Relaxed surfaces of NiS2O7 (P21)

Miller indices refer to the conventional cell with roughly a = 4.8 Å, b = 8.2 Å, c = 7.0 Å, beta = 108.5°. A slab's termination, or an adsorbate's site, needn't be the most stable one. Unless it was free, the lattice is the bulk crystal's, which may come from another functional.

A (001) slab with H2O added as an adsorbate (2 H, 8 Ni, 57 O and 16 S atoms, net moment 2 μB), relaxed in r2SCAN+U with the first 26 atoms held:
83
Lattice="4.826 8.084 0 -4.826 8.084 0 0 0 28.3623" pbc="T T F"
O 2.07 4.451 5.723
O 2.078 12.53 5.72
S 1.939 3.727 6.926
S 1.942 11.805 6.922
O -2.076 10.597 7.061
O 2.756 10.594 7.062
O 0.567 3.518 7.387
O 0.568 11.591 7.373
O -2.227 4.8 8.037
O 2.61 4.804 8.035
Ni -0.551 2.113 8.284
Ni -0.553 10.196 8.28
O -1.581 8.573 8.967
O 3.244 8.57 8.966
O -3.731 9.658 9.277
O 1.094 9.658 9.274
S -1.92 4.552 9.583
O -3.498 7.26 9.612
O 1.325 7.259 9.612
S -2.869 8.56 9.641
S 1.956 8.559 9.64
S -1.916 12.638 9.583
O -1.267 3.255 9.721
O -1.261 11.343 9.72
O -1.055 5.676 9.871
O -1.056 13.765 9.874
O 1.647 4.554 10.298
O 1.645 12.64 10.304
Ni 0.537 6.057 11.084
Ni 0.527 14.148 11.078
O -2.587 8.924 11.201
O 2.239 8.929 11.192
O -0.568 7.636 11.836
O 4.262 7.648 11.839
O -2.771 6.712 12.315
O 2.062 6.723 12.315
S -1.922 7.887 12.286
S 2.905 7.901 12.283
O -0.141 4.692 12.44
O -0.265 12.766 12.382
O -1.959 8.695 13.476
O 2.858 8.723 13.46
O 0.616 10.807 13.535
O 0.61 2.66 13.567
S -0.208 3.861 13.613
S -0.259 11.961 13.572
O -1.583 3.624 14.012
O -1.588 11.681 14.065
O 0.418 13.04 14.627
O 0.467 4.841 14.721
Ni -2.7 10.072 14.799
Ni 2.115 10.142 14.755
O 1.001 8.595 15.596
O -3.816 8.611 15.711
O 3.711 9.776 15.878
O -1.121 9.691 16.03
O 3.842 7.36 16.153
O 1.421 11.435 16.224
S 0.788 12.737 16.165
S -0.315 0.566 16.301
O 1.509 3.19 16.271
S 0.757 4.429 16.29
O -0.876 7.268 16.281
S -0.24 8.593 16.346
O -3.163 5.786 16.425
O 1.561 5.57 16.685
O -0.514 4.329 16.938
O -0.454 12.747 16.924
Ni 3.21 6.197 17.608
Ni -1.705 6.252 17.637
O -0.219 0.879 17.855
O 0.096 8.893 17.876
O 2.02 7.481 18.597
H -2.411 4.243 18.849
O -0.24 6.612 18.811
O -2.914 8.053 18.753
O -0.061 14.745 18.807
O -2.487 5.196 18.995
S 0.645 7.77 18.995
S -4.319 8.025 19.053
H 1.394 13.521 19.077
O 0.032 0.575 20.225
O 0.51 8.478 20.208

A (001) slab with H2O added as an adsorbate (2 H, 8 Ni, 57 O and 16 S atoms), relaxed in r2SCAN+U with the first 26 atoms held:
83
Lattice="4.826 8.084 0 -4.826 8.084 0 0 0 28.3623" pbc="T T F"
O 2.07 4.451 5.723
O 2.078 12.53 5.72
S 1.939 3.727 6.926
S 1.942 11.805 6.922
O -2.076 10.597 7.061
O 2.756 10.594 7.062
O 0.567 3.518 7.387
O 0.568 11.591 7.373
O -2.227 4.8 8.037
O 2.61 4.804 8.035
Ni -0.551 2.113 8.284
Ni -0.553 10.196 8.28
O -1.581 8.573 8.967
O 3.244 8.57 8.966
O -3.731 9.658 9.277
O 1.094 9.658 9.274
S -1.92 4.552 9.583
O -3.498 7.26 9.612
O 1.325 7.259 9.612
S -2.869 8.56 9.641
S 1.956 8.559 9.64
S -1.916 12.638 9.583
O -1.267 3.255 9.721
O -1.261 11.343 9.72
O -1.055 5.676 9.871
O -1.056 13.765 9.874
O 1.647 4.556 10.301
O 1.646 12.639 10.305
Ni 0.535 6.061 11.084
Ni 0.53 14.143 11.078
O -2.587 8.927 11.198
O 2.24 8.931 11.194
O -0.568 7.637 11.829
O 4.262 7.64 11.824
O -2.772 6.722 12.321
O 2.056 6.736 12.33
S -1.919 7.894 12.285
S 2.912 7.904 12.282
O -0.202 4.697 12.428
O -0.269 12.753 12.369
O -1.947 8.711 13.467
O 2.896 8.735 13.456
O 0.603 10.779 13.509
O 0.604 2.692 13.562
S -0.244 3.868 13.602
S -0.267 11.938 13.554
O -1.601 3.61 14.038
O -1.606 11.663 14.033
O 0.396 12.989 14.62
O 0.418 4.889 14.704
Ni -2.691 10.096 14.795
Ni 2.109 10.111 14.762
O 0.992 8.595 15.523
O -3.829 8.611 15.573
O -1.127 9.69 16.028
O 3.693 9.738 15.982
O 3.9 7.317 16.133
O -0.865 7.272 16.245
O 1.353 11.349 16.215
S 0.731 12.657 16.169
S -0.273 0.528 16.27
O 1.365 3.214 16.265
S 0.721 4.509 16.254
S -0.237 8.579 16.302
O -3.224 5.681 16.471
O 1.584 5.609 16.619
O -0.551 4.506 16.949
O -0.536 12.662 16.89
Ni 3.236 6.169 17.586
Ni -1.641 6.108 17.709
O -0.001 0.779 17.832
O 0.154 8.886 17.825
O -2.732 7.675 18.446
O 2.154 7.564 18.516
O -0.026 14.648 18.796
O -0.053 6.625 18.874
S -4.099 7.83 18.923
S 0.78 7.818 18.961
H -2.199 3.908 19.059
O -2.383 4.851 19.142
H 1.499 13.035 19.318
O -4.269 8.534 20.135
O 0.683 8.595 20.138

A (001) slab with NH3 added as an adsorbate (3 H, 1 N, 8 Ni, 56 O and 16 S atoms), relaxed in r2SCAN+U with the first 26 atoms held:
84
Lattice="4.826 8.084 0 -4.826 8.084 0 0 0 28.3623" pbc="T T F"
O 2.07 4.451 5.723
O 2.078 12.53 5.72
S 1.939 3.727 6.926
S 1.942 11.805 6.922
O -2.076 10.597 7.061
O 2.756 10.594 7.062
O 0.567 3.518 7.387
O 0.568 11.591 7.373
O -2.227 4.8 8.037
O 2.61 4.804 8.035
Ni -0.551 2.113 8.284
Ni -0.553 10.196 8.28
O -1.581 8.573 8.967
O 3.244 8.57 8.966
O -3.731 9.658 9.277
O 1.094 9.658 9.274
S -1.92 4.552 9.583
O -3.498 7.26 9.612
O 1.325 7.259 9.612
S -2.869 8.56 9.641
S 1.956 8.559 9.64
S -1.916 12.638 9.583
O -1.267 3.255 9.721
O -1.261 11.343 9.72
O -1.055 5.676 9.871
O -1.056 13.765 9.874
O 1.647 4.554 10.3
O 1.646 12.641 10.305
Ni 0.531 6.059 11.077
Ni 0.533 14.145 11.083
O -2.585 8.93 11.196
O 2.239 8.927 11.196
O -0.567 7.637 11.834
O 4.259 7.639 11.828
O -2.773 6.731 12.329
O 2.056 6.722 12.319
S -1.918 7.901 12.286
S 2.907 7.895 12.283
O -0.248 4.664 12.372
O -0.22 12.771 12.411
O 0.602 2.687 13.523
O -1.944 8.728 13.463
O 2.879 8.712 13.466
O 0.602 10.774 13.55
S -0.259 3.854 13.559
S -0.249 11.947 13.59
O -1.603 3.587 14.027
O -1.602 11.689 14.04
O 0.404 4.901 14.628
O 0.423 12.977 14.678
Ni -2.723 10.107 14.776
Ni 2.138 10.105 14.784
O -3.834 8.589 15.568
O 1.007 8.624 15.572
O -1.125 9.748 15.976
O 3.697 9.694 16.025
O -0.912 7.327 16.127
O 1.342 3.26 16.232
S 0.721 4.569 16.183
O 1.386 11.318 16.246
S 0.73 12.607 16.228
S -0.254 0.494 16.32
O 3.937 7.276 16.272
S -0.264 8.624 16.267
O 1.59 5.672 16.502
O -3.244 5.633 16.589
O -0.556 4.577 16.886
O -0.539 12.594 16.923
Ni -1.602 6.184 17.568
Ni 3.178 6.079 17.755
O 0.008 8.882 17.828
O 0.106 0.811 17.857
O -2.682 7.605 18.472
O 2.077 7.668 18.485
O -0.068 6.589 18.799
S 0.703 7.838 18.932
H -2.127 11.884 18.901
O -0.037 14.721 18.908
S -4.042 7.843 18.962
N 2.556 4.763 19.192
H 1.573 4.87 19.425
H -1.74 12.984 20.046
O 0.522 8.55 20.141
O -4.111 8.61 20.15

A (001) slab (8 Ni, 56 O and 16 S atoms), relaxed in r2SCAN+U with the first 26 atoms held:
80
Lattice="4.826 8.084 0 -4.826 8.084 0 0 0 28.3623" pbc="T T F"
O 2.07 4.451 5.723
O 2.078 12.53 5.72
S 1.939 3.727 6.926
S 1.942 11.805 6.922
O -2.076 10.597 7.061
O 2.756 10.594 7.062
O 0.567 3.518 7.387
O 0.568 11.591 7.373
O -2.227 4.8 8.037
O 2.61 4.804 8.035
Ni -0.551 2.113 8.284
Ni -0.553 10.196 8.28
O -1.581 8.573 8.967
O 3.244 8.57 8.966
O -3.731 9.658 9.277
O 1.094 9.658 9.274
S -1.92 4.552 9.583
O -3.498 7.26 9.612
O 1.325 7.259 9.612
S -2.869 8.56 9.641
S 1.956 8.559 9.64
S -1.916 12.638 9.583
O -1.267 3.255 9.721
O -1.261 11.343 9.72
O -1.055 5.676 9.871
O -1.056 13.765 9.874
O 1.647 4.555 10.301
O 1.646 12.64 10.305
Ni 0.533 6.059 11.08
Ni 0.532 14.146 11.082
O -2.585 8.929 11.196
O 2.24 8.929 11.195
O -0.565 7.638 11.827
O 4.26 7.641 11.828
O -2.77 6.729 12.326
O 2.057 6.727 12.323
S -1.916 7.9 12.284
S 2.909 7.9 12.283
O -0.232 4.681 12.401
O -0.233 12.767 12.403
O 0.597 2.687 13.538
O -1.939 8.724 13.461
O 2.883 8.723 13.461
O 0.597 10.772 13.537
S -0.257 3.858 13.579
S -0.257 11.943 13.58
O -1.607 3.597 14.036
O -1.607 11.681 14.037
O 0.412 4.887 14.668
O 0.413 12.972 14.668
Ni -2.706 10.102 14.782
Ni 2.12 10.102 14.781
O -3.822 8.597 15.555
O 1.003 8.598 15.554
O -1.122 9.718 15.995
O 3.705 9.717 15.993
O -0.908 7.297 16.145
O 3.918 7.296 16.143
O 1.325 3.217 16.25
S 0.695 4.517 16.222
O 1.327 11.301 16.249
S 0.696 12.601 16.222
S -0.255 0.509 16.279
S -0.255 8.595 16.28
O -3.267 5.615 16.588
O 1.558 5.616 16.587
O -0.592 4.53 16.896
O -0.591 12.613 16.896
Ni -1.621 6.153 17.583
Ni 3.204 6.153 17.582
O 0.056 0.758 17.825
O 0.057 8.844 17.825
O -2.738 7.552 18.486
O 2.089 7.552 18.486
O -0.097 6.553 18.801
O -0.098 14.636 18.801
S -4.112 7.765 18.939
S 0.715 7.765 18.939
O -4.247 8.49 20.141
O 0.581 8.492 20.141
